Relaxed structures: Co3Sn2 with Pd on 4 of 12 Co sites and Zn on 2 of 8 Sn sites

The cell and atoms relaxed within their starting symmetry. The learned potential PET-MAD chose the sites of any additives.

The crystal (Co8Pd4Sn6Zn2), relaxed in r2SCAN:
{"group": "P2_1/m", "cell": {"a": 7.089, "b": 5.388, "c": 8.25, "beta": 94.66}, "sites": [["Co", "2e", 0.1046, 0.25, 0.1424], ["Co", "2e", 0.4228, 0.75, 0.6214], ["Co", "4f", 0.2692, 0.0114, 0.3823], ["Pd", "4f", 0.2381, 0.5014, 0.8766], ["Sn", "2e", 0.0573, 0.75, 0.5905], ["Sn", "2e", 0.1138, 0.75, 0.1408], ["Sn", "2e", 0.4169, 0.25, 0.656], ["Zn", "2e", 0.4435, 0.25, 0.0959]]}
